Relaxed structures from a DFT study of interstitial H in amorphous Ga2O3

They can include metastable forms and reference structures, such as a clean host or a free molecule. Learned potentials proposed many of the starting structures, and made any amorphous part.

A periodic cell (72 Ga, 1 H and 108 O atoms, charge +1), relaxed in r2SCAN:
181
Lattice="12.9124 0 0 0 12.9124 0 0 0 12.9124" pbc="T T T"
Ga 10.267 6.531 0.036
O 4.206 6.907 0.1
O 4.75 3.107 0.186
Ga 0.296 3.316 0.765
O 0.401 8.797 0.791
Ga 7.927 2.081 0.871
O 11.329 3.391 0.949
O 0.931 1.623 0.982
O 7.365 10.306 0.975
Ga 8.2 11.963 0.997
O 7.018 0.504 1.104
O 9.242 5.196 1.118
Ga 0.865 10.504 1.289
Ga 7.436 5.162 1.377
O 11.493 6.249 1.402
Ga 0.444 6.437 1.426
Ga 3.814 9.469 1.449
O 2.713 10.888 1.534
Ga 10.975 0.26 1.586
O 0.166 12.202 1.634
O 4.48 5.05 1.738
O 9.963 11.604 1.671
O 9.417 1.433 1.808
O 6.978 3.409 1.793
O 1.035 4.643 1.816
Ga 3.742 12.456 1.773
Ga 5.068 3.264 2.053
Ga 4.709 6.946 2.052
O 5.386 8.825 2.125
O 2.942 7.973 2.17
O 4.81 1.368 2.3
Ga 10.682 4.628 2.258
O 6.753 6.527 2.375
O 5.216 11.618 2.533
Ga 0.781 0.844 2.735
Ga 6.601 10.145 2.805
Ga 6.359 0.271 2.89
O 2.601 0.261 3.033
O 11.77 1.025 3.04
O 7.753 11.798 3.091
O 0.413 7.095 3.184
O 0.922 10.025 3.243
Ga 1.704 8.367 3.447
Ga 9.434 10.983 3.37
O 9.568 3.659 3.496
O 8.523 9.398 3.522
Ga 9.108 1.896 3.588
Ga 0.796 4.322 3.649
O 11.93 4.861 3.732
O 1.23 2.531 3.764
O 4.224 3.337 3.802
O 7.326 1.591 3.903
Ga 3.802 1.475 3.965
O 4.605 6.546 3.953
O 9.752 6.367 4.066
Ga 6.428 6.436 4.18
Ga 11.723 6.736 4.152
Ga 3.742 4.993 4.488
O 11.061 8.502 4.457
Ga 1.487 11.279 4.481
O 10.871 11.316 4.492
O 5.348 0.333 4.636
Ga 9.15 8.059 4.594
O 0.603 12.869 4.604
O 1.938 5.29 4.747
O 5.994 10.204 4.692
Ga 11.608 0.241 4.8
Ga 9.039 4.808 4.799
O 7.187 4.876 4.783
O 9.838 0.89 4.933
O 3.205 10.738 4.943
Ga 4.837 11.572 5.121
O 7.269 7.671 5.237
O 2.19 8.102 5.246
Ga 11.685 9.922 5.427
Ga 1.247 1.754 5.477
O 3 1.096 5.584
Ga 6.689 1.348 5.664
O 12.314 1.802 5.769
O 0.479 10.473 5.859
O 12.43 6.485 5.971
O 4.753 5.036 6.08
Ga 6.415 9.07 6.08
O 7.869 2.809 6.245
Ga 1.363 6.74 6.198
Ga 6.321 4.017 6.27
Ga 3.12 9.366 6.25
O 9.919 4.625 6.43
O 5.362 2.364 6.537
O 9.426 7.788 6.535
O 7.676 0.083 6.659
Ga 9.457 0.504 6.688
H 8.573 7.428 6.814
O 4.717 8.605 6.811
O 1.851 2.863 6.876
O 5.054 11.847 6.994
O 11.008 12.446 6.958
Ga 11.397 5.479 7.111
Ga 3.579 2.006 7.19
O 7.528 10.035 7.203
O 11.666 9.379 7.252
Ga 11.882 2.376 7.395
O 2.215 5.671 7.441
Ga 8.765 3.668 7.596
O 7.29 4.956 7.62
Ga 6.774 11.677 7.624
O 10.037 2.007 7.74
Ga 4 5.306 7.705
O 1.251 8.139 7.744
Ga 0.619 9.938 7.656
O 2.505 10.42 7.652
O 12.399 4.106 7.769
Ga 10.525 8.202 7.987
Ga 1.365 4.14 8.13
O 3.193 0.565 8.345
O 3.828 3.614 8.417
Ga 3.792 11.512 8.474
O 10.76 6.415 8.592
Ga 11.847 12.575 8.586
O 12.609 1.378 8.746
Ga 4.93 8.491 8.737
O 4.958 6.399 8.763
O 6.8 8.1 8.757
Ga 6.779 6.175 8.877
O 0.078 11.186 9.028
Ga 7.853 9.649 9.186
O 5.044 10.277 9.156
O 9.606 8.894 9.343
O 7.572 11.617 9.262
O 9.273 3.815 9.353
Ga 1.716 7.659 9.463
Ga 9.902 1.795 9.675
O 1.479 3.375 9.748
O 8.133 1.391 9.824
O 1.068 6.03 9.815
O 10.524 12.888 9.842
Ga 9.764 5.5 9.923
O 3.465 8.106 9.997
Ga 2.553 0.714 10.087
Ga 4.257 3.544 10.2
O 6.061 3.927 10.248
O 8.06 6.206 10.203
O 3.142 11.858 10.28
Ga 0.088 2.408 10.487
O 0.712 8.849 10.567
O 3.746 1.892 10.826
O 11.144 2.526 10.85
Ga 7.271 2.723 10.8
Ga 0.069 10.568 10.797
Ga 7.333 12.675 10.808
O 0.967 0.86 11.063
O 8.269 9.857 11.079
Ga 1.54 5.013 11.235
Ga 9.91 8.975 11.249
O 3.438 4.819 11.311
O 11.141 10.496 11.321
O 6.35 1.242 11.518
O 6.136 8.251 11.55
Ga 10.424 12.182 11.547
O 10.443 5.205 11.582
O 6.038 11.446 11.606
Ga 4.26 8.078 11.657
Ga 4.2 11.375 11.673
Ga 7.362 6.88 11.808
O 11.237 7.771 11.788
O 0.419 3.713 11.931
Ga 0.12 7.986 12.096
O 8.705 12.424 12.11
O 8.579 2.879 12.233
Ga 6.831 9.873 12.203
Ga 4.732 1.465 12.346
Ga 10.374 3.489 12.264
O 0.87 11.283 12.253
O 8.855 7.664 12.504
O 4.012 9.714 12.479
O 1.014 6.427 12.561
O 11.449 0.331 12.69
O 6.561 5.464 12.65
Ga 0.451 0.132 12.763
Ga 4.621 5.052 12.774
O 3.874 12.836 12.865

A periodic cell (72 Ga, 1 H and 108 O atoms, charge +1), relaxed in HSE06:
181
Lattice="12.9124 0 0 0 12.9124 0 0 0 12.9124" pbc="T T T"
Ga 10.264 6.534 0.032
O 4.211 6.911 0.098
O 4.755 3.107 0.183
Ga 0.283 3.317 0.758
O 0.403 8.827 0.786
Ga 7.943 2.094 0.895
O 11.318 3.411 0.937
O 0.905 1.627 0.975
O 7.372 10.306 0.975
Ga 8.203 11.959 1
O 7.051 0.512 1.113
O 9.233 5.212 1.125
Ga 0.878 10.516 1.289
Ga 7.428 5.173 1.371
O 11.48 6.249 1.401
Ga 0.427 6.406 1.433
Ga 3.812 9.463 1.446
O 2.726 10.891 1.539
Ga 10.97 0.267 1.586
O 0.181 12.205 1.626
O 4.489 5.052 1.727
O 9.96 11.616 1.682
O 9.432 1.452 1.825
O 6.981 3.422 1.794
O 1.018 4.628 1.825
Ga 3.751 12.457 1.769
Ga 5.074 3.268 2.046
Ga 4.714 6.945 2.052
O 5.385 8.833 2.125
O 2.955 7.976 2.181
O 4.846 1.378 2.302
Ga 10.673 4.636 2.256
O 6.744 6.524 2.381
O 5.228 11.63 2.522
Ga 0.789 0.842 2.724
Ga 6.592 10.158 2.8
Ga 6.371 0.274 2.889
O 2.62 0.315 2.993
O 11.778 1.008 3.036
O 7.753 11.791 3.091
O 0.408 7.095 3.175
O 0.941 10.017 3.244
Ga 1.703 8.355 3.443
Ga 9.433 10.982 3.371
O 9.57 3.666 3.505
O 8.53 9.402 3.529
Ga 9.12 1.902 3.605
Ga 0.788 4.317 3.657
O 11.927 4.871 3.726
O 1.201 2.528 3.773
O 4.211 3.341 3.784
O 7.344 1.579 3.914
Ga 3.82 1.481 3.952
O 4.607 6.531 3.951
O 9.755 6.375 4.074
Ga 6.426 6.438 4.184
Ga 11.726 6.739 4.158
Ga 3.736 4.988 4.487
O 11.065 8.501 4.47
Ga 1.476 11.252 4.497
O 10.864 11.314 4.503
O 5.357 0.332 4.632
Ga 9.153 8.063 4.591
O 0.62 12.851 4.575
O 1.935 5.286 4.744
O 5.984 10.216 4.688
Ga 11.62 0.23 4.782
Ga 9.037 4.82 4.798
O 7.19 4.888 4.798
O 9.857 0.894 4.94
O 3.203 10.748 4.955
Ga 4.834 11.583 5.132
O 7.263 7.682 5.231
O 2.179 8.104 5.252
Ga 11.67 9.922 5.445
Ga 1.259 1.728 5.465
O 3.014 1.092 5.568
Ga 6.694 1.343 5.668
O 12.337 1.737 5.794
O 0.464 10.471 5.869
O 12.431 6.481 5.976
O 4.74 5.016 6.079
Ga 6.41 9.082 6.066
Ga 1.358 6.748 6.216
Ga 3.119 9.367 6.249
O 7.86 2.809 6.251
Ga 6.318 4.014 6.272
O 9.912 4.63 6.427
O 5.364 2.358 6.533
O 9.409 7.812 6.533
O 7.681 0.084 6.666
Ga 9.464 0.492 6.687
H 8.55 7.473 6.806
O 4.717 8.619 6.805
O 1.862 2.829 6.868
O 5.06 11.859 6.996
O 10.988 12.419 6.986
Ga 11.396 5.468 7.107
Ga 3.588 1.986 7.184
O 7.515 10.035 7.203
O 11.67 9.363 7.259
Ga 11.877 2.355 7.392
O 2.201 5.654 7.442
Ga 8.762 3.67 7.588
O 7.281 4.946 7.624
O 2.503 10.426 7.644
Ga 6.776 11.677 7.625
O 10.036 1.996 7.737
O 12.405 4.087 7.721
Ga 3.99 5.294 7.702
Ga 0.618 9.938 7.661
O 1.265 8.147 7.757
Ga 10.518 8.195 7.983
Ga 1.366 4.106 8.096
O 3.195 0.559 8.351
O 3.82 3.608 8.419
Ga 3.791 11.513 8.47
O 10.751 6.407 8.579
Ga 11.839 12.57 8.596
O 4.96 6.402 8.729
Ga 4.931 8.499 8.727
O 12.595 1.375 8.755
O 6.796 8.107 8.764
Ga 6.777 6.19 8.854
O 0.071 11.179 9.032
O 5.04 10.281 9.136
Ga 7.856 9.651 9.184
O 9.293 3.816 9.331
O 9.605 8.887 9.34
O 7.565 11.611 9.263
Ga 1.728 7.683 9.482
Ga 9.905 1.796 9.674
O 1.446 3.413 9.741
O 8.142 1.39 9.846
O 1.067 6.075 9.849
Ga 9.752 5.498 9.913
O 10.528 12.894 9.856
O 3.487 8.102 9.998
Ga 2.558 0.702 10.093
Ga 4.25 3.541 10.2
O 8.046 6.199 10.187
O 6.051 3.897 10.266
O 3.162 11.861 10.284
Ga 0.086 2.416 10.488
O 0.724 8.86 10.591
O 3.733 1.894 10.828
Ga 7.258 2.699 10.818
Ga 0.067 10.568 10.803
Ga 7.334 12.661 10.814
O 11.141 2.533 10.851
O 0.973 0.875 11.061
O 8.277 9.847 11.072
Ga 1.535 5.02 11.23
Ga 9.918 8.973 11.242
O 3.433 4.811 11.315
O 11.14 10.498 11.313
O 6.336 1.217 11.51
Ga 10.421 12.178 11.55
O 10.419 5.211 11.576
O 6.144 8.253 11.562
O 6.043 11.425 11.604
Ga 4.273 8.086 11.662
Ga 4.209 11.373 11.681
Ga 7.364 6.877 11.794
O 11.242 7.779 11.801
O 0.424 3.717 11.93
Ga 0.124 7.989 12.112
O 8.704 12.402 12.11
O 8.572 2.878 12.244
Ga 6.851 9.868 12.204
O 0.868 11.303 12.242
Ga 4.726 1.47 12.34
Ga 10.364 3.496 12.254
O 8.857 7.658 12.484
O 4.004 9.715 12.481
O 6.559 5.476 12.648
O 1.003 6.428 12.583
O 11.443 0.321 12.696
Ga 0.443 0.138 12.758
Ga 4.62 5.056 12.77
O 3.892 12.835 12.866

A periodic cell (72 Ga, 1 H and 108 O atoms, charge -1), relaxed in r2SCAN:
181
Lattice="12.9124 0 0 0 12.9124 0 0 0 12.9124" pbc="T T T"
O 4.188 6.834 0.128
O 4.724 3.071 0.197
Ga 0.28 3.314 0.705
O 0.435 8.784 0.776
Ga 7.961 2.077 0.885
O 11.316 3.411 0.913
O 0.899 1.631 0.966
O 7.445 10.319 1.02
Ga 8.246 11.975 1.021
O 7.064 0.501 1.108
O 9.262 5.223 1.093
Ga 7.449 5.182 1.346
Ga 0.893 10.498 1.296
O 11.511 6.267 1.361
Ga 0.467 6.457 1.372
Ga 3.871 9.508 1.424
O 2.725 10.882 1.546
Ga 10.99 0.268 1.599
O 0.182 12.196 1.629
O 1.041 4.635 1.744
O 9.994 11.613 1.694
Ga 3.767 12.442 1.68
O 9.449 1.458 1.833
O 7.014 3.42 1.777
O 4.56 5.023 1.752
Ga 5.116 3.222 2.037
Ga 4.751 6.948 2.033
O 3.005 7.996 2.142
O 5.435 8.828 2.092
Ga 10.681 4.633 2.228
O 4.875 1.334 2.277
O 6.795 6.531 2.376
O 5.239 11.585 2.448
Ga 0.801 0.813 2.727
Ga 6.645 10.137 2.824
Ga 6.363 0.215 2.876
O 2.636 0.328 2.923
O 11.793 0.995 3.06
O 0.523 7.019 3.146
O 7.777 11.809 3.125
O 0.938 9.988 3.213
Ga 1.753 8.361 3.409
O 8.52 9.39 3.434
Ga 9.458 10.969 3.389
O 9.558 3.686 3.489
Ga 9.103 1.912 3.613
Ga 0.789 4.301 3.563
O 11.933 4.878 3.676
O 1.192 2.52 3.75
O 4.25 3.279 3.764
Ga 3.825 1.422 3.925
O 7.313 1.572 3.872
O 4.641 6.541 3.942
Ga 11.76 6.772 4.085
O 9.764 6.41 4.22
Ga 6.474 6.465 4.183
O 11.199 8.519 4.203
Ga 3.819 4.947 4.41
O 5.333 0.261 4.63
Ga 9.177 8.148 4.619
Ga 1.378 11.151 4.571
O 10.844 11.265 4.559
O 0.637 12.823 4.583
O 1.994 5.211 4.652
O 5.978 10.243 4.709
Ga 11.624 0.149 4.8
Ga 9.045 4.818 4.826
O 7.199 4.907 4.831
O 9.865 0.883 4.92
O 3.136 10.66 4.98
O 7.277 7.74 5.205
O 2.225 8.052 5.198
Ga 4.741 11.531 5.199
Ga 1.252 1.743 5.462
O 3.006 1.104 5.558
Ga 6.687 1.32 5.625
Ga 11.442 9.733 5.615
O 12.335 1.718 5.805
O 12.5 6.452 5.906
O 0.3 10.405 5.872
O 4.74 4.939 6.027
Ga 1.459 6.563 5.958
Ga 6.408 9.098 6.083
O 7.91 2.761 6.156
O 9.702 8.881 6.244
Ga 6.331 3.968 6.282
O 9.942 4.591 6.437
Ga 2.977 9.303 6.414
O 5.377 2.314 6.542
O 7.679 0.067 6.632
Ga 9.463 0.495 6.665
O 1.869 2.91 6.823
O 4.702 8.811 6.924
O 10.972 12.398 6.992
Ga 3.581 2.063 7.15
Ga 11.419 5.511 7.075
O 5.005 11.884 7.067
O 7.384 10.047 7.316
Ga 11.864 2.423 7.374
O 2.278 5.711 7.372
H 8.164 7.104 7.457
O 11.86 9.162 7.481
O 2.386 10.718 7.531
Ga 8.731 3.637 7.583
Ga 6.745 11.736 7.627
O 10.029 1.985 7.717
O 12.44 4.142 7.728
Ga 4.105 5.394 7.67
O 1.647 8.33 7.719
Ga 0.607 9.995 7.687
O 7.164 4.682 7.771
Ga 10.316 8.276 7.871
Ga 1.429 4.187 8.106
O 3.155 0.693 8.357
O 3.818 3.713 8.406
Ga 7.09 6.526 8.449
O 5.192 6.572 8.446
O 10.668 6.483 8.463
Ga 3.646 11.662 8.473
Ga 11.816 12.622 8.6
O 12.568 1.433 8.747
Ga 4.904 8.599 8.834
O 0.078 11.277 9.052
O 9.405 3.821 9.292
O 6.674 8.361 9.251
O 9.55 8.945 9.342
Ga 7.847 9.771 9.289
O 7.489 11.683 9.294
Ga 1.797 7.686 9.43
O 4.689 10.385 9.437
Ga 9.879 1.841 9.668
O 1.474 3.372 9.713
O 1.11 6.049 9.732
O 10.486 0.008 9.848
O 8.11 1.444 9.827
Ga 9.738 5.541 9.844
Ga 2.472 0.819 10.096
O 8.035 6.198 10.077
O 3.553 7.926 10.05
Ga 4.217 3.564 10.191
O 2.959 11.965 10.28
O 5.976 3.91 10.438
Ga 0.042 2.459 10.464
O 0.784 8.886 10.534
O 3.699 1.933 10.84
Ga 7.217 2.715 10.835
Ga 0.098 10.604 10.778
O 11.12 2.519 10.881
Ga 7.319 12.678 10.876
O 0.893 0.918 11.074
Ga 1.543 5.058 11.202
Ga 9.936 8.992 11.221
O 8.358 9.989 11.171
O 3.415 4.831 11.319
O 11.169 10.519 11.298
Ga 4.237 11.226 11.376
O 6.319 1.216 11.527
O 10.432 5.237 11.518
Ga 10.425 12.193 11.543
O 6.064 11.408 11.65
Ga 7.366 6.849 11.671
Ga 4.303 8.039 11.725
O 11.283 7.802 11.758
O 6.162 8.242 11.823
O 0.388 3.774 11.883
Ga 0.161 8.033 12.056
O 8.729 12.501 12.139
O 8.563 2.895 12.239
Ga 10.341 3.535 12.235
Ga 4.686 1.426 12.331
Ga 6.903 9.865 12.274
O 0.863 11.285 12.263
O 8.878 7.64 12.385
O 3.936 9.696 12.428
O 1.031 6.454 12.504
O 6.591 5.47 12.627
O 11.446 0.325 12.703
Ga 0.443 0.131 12.759
Ga 4.662 5.003 12.761
O 3.885 12.766 12.774
Ga 10.293 6.552 12.894

A periodic cell (72 Ga, 1 H and 108 O atoms, charge -1), relaxed in HSE06:
181
Lattice="12.9124 0 0 0 12.9124 0 0 0 12.9124" pbc="T T T"
O 4.197 6.839 0.135
O 4.729 3.068 0.194
Ga 0.266 3.313 0.693
O 0.434 8.816 0.778
Ga 7.974 2.086 0.902
O 11.306 3.429 0.897
O 0.876 1.634 0.961
O 7.446 10.316 1.019
Ga 8.246 11.967 1.023
O 7.092 0.506 1.117
O 9.251 5.234 1.097
Ga 7.439 5.186 1.34
Ga 0.905 10.512 1.298
O 11.498 6.266 1.362
Ga 0.449 6.424 1.381
Ga 3.872 9.504 1.428
O 2.738 10.886 1.542
Ga 10.983 0.274 1.6
O 0.192 12.2 1.621
O 1.024 4.616 1.748
O 4.561 5.019 1.748
O 9.989 11.624 1.703
Ga 3.779 12.443 1.674
O 9.461 1.475 1.848
O 7.015 3.426 1.777
Ga 5.12 3.219 2.03
Ga 4.753 6.946 2.037
O 5.435 8.832 2.098
Ga 10.669 4.636 2.223
O 3.016 8.002 2.159
O 4.898 1.335 2.28
O 6.782 6.523 2.38
O 5.25 11.592 2.442
Ga 0.806 0.806 2.716
Ga 6.643 10.142 2.825
Ga 6.374 0.213 2.878
O 2.649 0.357 2.893
O 11.8 0.979 3.057
O 0.518 7.02 3.139
O 7.778 11.799 3.125
O 0.96 9.991 3.216
Ga 1.75 8.358 3.408
O 8.526 9.391 3.44
Ga 9.459 10.965 3.39
O 9.555 3.694 3.497
Ga 9.109 1.918 3.628
Ga 0.775 4.284 3.562
O 4.242 3.273 3.749
O 11.929 4.883 3.663
O 1.17 2.51 3.757
Ga 3.84 1.416 3.918
O 7.326 1.558 3.883
O 4.643 6.525 3.942
Ga 11.757 6.775 4.084
O 9.764 6.419 4.226
Ga 6.473 6.467 4.186
O 11.203 8.519 4.215
Ga 3.822 4.934 4.401
O 5.339 0.255 4.632
O 1.995 5.196 4.632
Ga 9.178 8.153 4.627
Ga 1.383 11.14 4.582
O 10.837 11.268 4.567
O 0.65 12.811 4.562
O 5.976 10.247 4.712
Ga 11.632 0.141 4.785
Ga 9.041 4.831 4.824
O 7.2 4.918 4.844
O 9.882 0.893 4.928
O 3.141 10.659 4.99
O 7.271 7.748 5.2
O 2.202 8.05 5.21
Ga 4.743 11.53 5.212
O 3.016 1.097 5.546
Ga 1.26 1.715 5.451
Ga 6.69 1.315 5.63
Ga 11.442 9.733 5.621
O 12.354 1.666 5.827
O 12.499 6.439 5.897
Ga 1.454 6.533 5.924
O 0.294 10.413 5.877
O 4.728 4.923 6.025
Ga 6.402 9.1 6.081
O 7.9 2.762 6.162
O 9.711 8.873 6.249
Ga 6.327 3.967 6.285
O 9.934 4.596 6.431
Ga 2.968 9.304 6.428
O 5.376 2.311 6.537
O 7.686 0.071 6.639
Ga 9.47 0.491 6.665
O 1.88 2.884 6.812
O 4.697 8.821 6.926
O 10.953 12.384 7.019
Ga 3.588 2.046 7.143
Ga 11.416 5.503 7.068
O 5.019 11.887 7.074
O 7.38 10.043 7.316
Ga 11.863 2.407 7.369
O 2.256 5.704 7.359
H 8.135 7.105 7.442
O 11.87 9.159 7.477
O 2.383 10.751 7.514
Ga 8.728 3.643 7.575
Ga 6.758 11.733 7.625
O 10.032 1.984 7.715
O 12.446 4.128 7.681
Ga 4.087 5.393 7.659
Ga 0.609 10.011 7.69
O 7.16 4.679 7.77
O 1.672 8.376 7.756
Ga 10.331 8.28 7.875
Ga 1.431 4.162 8.072
O 3.165 0.695 8.364
O 3.805 3.719 8.408
Ga 7.072 6.522 8.446
O 10.661 6.478 8.449
O 5.177 6.573 8.425
Ga 3.649 11.662 8.47
Ga 11.811 12.622 8.61
O 12.558 1.434 8.753
Ga 4.901 8.604 8.832
O 0.067 11.274 9.059
O 6.666 8.36 9.247
O 9.416 3.826 9.273
O 9.552 8.938 9.341
Ga 7.848 9.759 9.284
O 7.487 11.673 9.295
O 4.677 10.383 9.434
Ga 1.807 7.72 9.459
Ga 9.883 1.845 9.664
O 1.443 3.42 9.705
O 8.121 1.443 9.842
Ga 9.726 5.543 9.832
O 1.115 6.099 9.762
O 10.493 0.019 9.862
Ga 2.483 0.813 10.104
O 8.026 6.199 10.068
O 3.569 7.93 10.064
Ga 4.215 3.573 10.19
O 2.982 11.971 10.282
O 5.975 3.886 10.437
Ga 0.043 2.471 10.461
O 0.784 8.897 10.566
O 3.691 1.945 10.839
Ga 7.212 2.696 10.845
Ga 0.09 10.605 10.786
O 11.119 2.533 10.874
Ga 7.32 12.663 10.877
O 0.903 0.939 11.072
Ga 1.539 5.069 11.193
Ga 9.94 8.99 11.219
O 8.358 9.974 11.163
O 3.412 4.828 11.327
O 11.164 10.523 11.296
Ga 4.245 11.22 11.378
O 6.313 1.198 11.516
O 10.41 5.244 11.511
Ga 10.422 12.192 11.546
O 6.07 11.391 11.644
Ga 7.368 6.845 11.665
Ga 4.317 8.042 11.735
O 11.281 7.812 11.776
O 6.171 8.239 11.822
O 0.394 3.781 11.881
Ga 0.159 8.037 12.08
O 8.725 12.478 12.138
O 8.56 2.893 12.246
Ga 10.332 3.543 12.223
Ga 4.686 1.432 12.32
Ga 6.915 9.858 12.274
O 0.857 11.309 12.252
O 8.877 7.635 12.374
O 3.948 9.696 12.435
O 1.017 6.456 12.527
O 6.585 5.475 12.624
O 11.439 0.321 12.707
Ga 0.433 0.14 12.753
Ga 4.657 5.005 12.766
O 3.905 12.77 12.773
Ga 10.287 6.554 12.892

A periodic cell (72 Ga and 108 O atoms), relaxed in r2SCAN:
180
Lattice="12.9124 0 0 0 12.9124 0 0 0 12.9124" pbc="T T T"
Ga 10.261 6.553 0.018
O 4.145 6.924 0.21
O 4.489 3.164 0.292
Ga 7.805 1.957 0.669
Ga 0.306 3.303 0.702
O 0.436 8.788 0.784
O 11.341 3.396 0.914
O 0.909 1.621 0.973
O 7.384 10.268 0.971
Ga 8.212 11.89 0.98
O 9.245 5.19 1.085
O 7.02 0.36 1.189
Ga 0.91 10.505 1.28
O 2.72 10.961 1.32
Ga 7.435 5.091 1.375
O 11.484 6.266 1.395
Ga 0.439 6.438 1.37
Ga 10.895 0.326 1.564
O 0.176 12.196 1.604
O 9.351 1.474 1.731
O 6.936 3.319 1.683
O 1.053 4.635 1.732
Ga 4.106 9.809 1.714
O 9.937 11.634 1.722
Ga 3.677 12.556 1.713
O 4.479 5.088 1.88
Ga 5.065 3.222 2.078
Ga 4.725 7.041 2.114
Ga 10.668 4.601 2.222
O 5.586 8.776 2.183
O 4.829 1.287 2.301
O 3.137 8.247 2.264
O 6.837 6.462 2.404
O 5.045 11.458 2.426
Ga 0.736 0.798 2.728
Ga 6.328 0.137 2.92
Ga 6.811 9.976 2.915
O 2.566 0.309 3.007
O 11.731 0.977 3.041
O 0.544 7.043 3.128
O 0.979 10.061 3.204
O 7.699 11.696 3.201
Ga 1.75 8.414 3.407
Ga 9.459 10.976 3.424
Ga 9.025 1.895 3.523
O 9.534 3.661 3.471
Ga 0.786 4.276 3.543
O 8.589 9.336 3.456
O 1.161 2.501 3.746
O 11.937 4.869 3.656
O 4.255 3.258 3.798
O 7.26 1.542 3.9
Ga 3.798 1.402 3.978
O 4.674 6.605 4.006
Ga 11.758 6.761 4.053
O 9.771 6.385 4.228
Ga 6.51 6.461 4.202
O 11.21 8.508 4.244
Ga 3.844 4.98 4.341
O 5.3 0.191 4.616
O 2.011 5.199 4.598
Ga 1.381 11.188 4.604
O 10.826 11.254 4.602
O 0.574 12.838 4.619
Ga 9.211 8.11 4.689
Ga 11.564 0.169 4.812
O 7.178 4.845 4.789
Ga 9.028 4.796 4.805
O 5.977 10.135 4.756
O 9.795 0.896 4.883
O 3.126 10.629 5.014
O 2.158 8.05 5.207
Ga 4.758 11.449 5.219
O 7.337 7.666 5.313
Ga 1.198 1.731 5.462
O 2.962 1.099 5.589
Ga 11.465 9.724 5.649
Ga 6.632 1.298 5.653
O 12.264 1.777 5.774
O 12.464 6.426 5.888
Ga 1.418 6.521 5.877
O 0.316 10.416 5.906
O 4.719 4.985 6.023
Ga 6.387 9.006 6.17
O 7.826 2.771 6.259
Ga 6.288 3.985 6.261
O 9.729 8.82 6.314
O 9.912 4.571 6.428
Ga 2.961 9.251 6.444
O 5.318 2.328 6.509
O 7.652 0.07 6.649
Ga 9.417 0.549 6.649
O 1.785 2.865 6.861
O 4.657 8.618 6.912
O 5.035 11.901 7.046
O 10.948 12.476 6.973
Ga 11.376 5.513 7.057
Ga 3.529 2.028 7.184
O 2.155 5.67 7.323
O 7.397 10.028 7.326
Ga 11.841 2.418 7.378
O 11.888 9.192 7.531
Ga 8.711 3.676 7.591
O 7.222 4.934 7.625
Ga 3.945 5.343 7.615
O 2.447 10.694 7.59
Ga 0.651 10.018 7.721
Ga 6.752 11.712 7.668
O 9.993 2.033 7.75
O 12.353 4.148 7.787
O 1.655 8.34 7.762
Ga 10.377 8.306 7.953
Ga 1.333 4.171 8.103
O 3.176 0.632 8.378
O 3.793 3.661 8.376
O 10.544 6.448 8.44
Ga 3.774 11.576 8.51
Ga 11.806 12.633 8.582
O 12.576 1.43 8.739
O 4.856 6.387 8.753
Ga 4.879 8.514 8.834
Ga 6.686 6.145 8.899
O 6.71 8.076 8.854
O 0.057 11.294 9.061
Ga 7.748 9.66 9.247
O 4.982 10.311 9.248
O 7.559 11.68 9.298
O 9.154 3.815 9.385
O 9.481 8.864 9.388
Ga 1.781 7.73 9.483
Ga 9.843 1.822 9.678
O 1.479 3.414 9.729
O 1.129 6.075 9.733
O 10.474 0.021 9.841
O 8.044 1.435 9.858
Ga 9.688 5.537 9.88
Ga 2.583 0.788 10.124
Ga 4.252 3.651 10.154
O 6.058 4.024 10.193
O 7.984 6.171 10.225
O 3.48 8.151 10.171
O 3.144 11.927 10.325
Ga 0.071 2.434 10.449
O 0.671 8.873 10.537
O 3.904 1.933 10.742
O 11.126 2.563 10.807
Ga 7.328 2.905 10.791
Ga 12.901 10.582 10.771
Ga 7.367 12.768 10.833
O 0.998 0.939 11.086
O 8.163 9.897 11.13
Ga 1.524 5.048 11.181
O 3.42 4.854 11.331
Ga 9.808 8.992 11.274
O 11.062 10.513 11.297
O 10.458 5.263 11.516
Ga 10.417 12.215 11.54
O 6.119 8.221 11.585
O 6.069 11.64 11.623
Ga 4.23 11.474 11.7
Ga 7.316 6.857 11.837
O 11.202 7.838 11.814
Ga 4.268 8.154 11.826
O 6.521 1.519 11.863
O 0.376 3.76 11.879
Ga 0.091 8.031 12.081
O 8.722 12.511 12.139
O 8.63 2.968 12.2
Ga 10.401 3.549 12.227
Ga 6.673 9.928 12.234
O 0.806 11.293 12.206
Ga 4.743 1.591 12.354
O 0.98 6.447 12.498
O 8.826 7.647 12.491
O 4.427 9.851 12.615
O 11.436 0.357 12.685
O 6.494 5.442 12.685
Ga 0.436 0.129 12.758
O 3.86 0.058 12.821
Ga 4.53 5.085 12.879
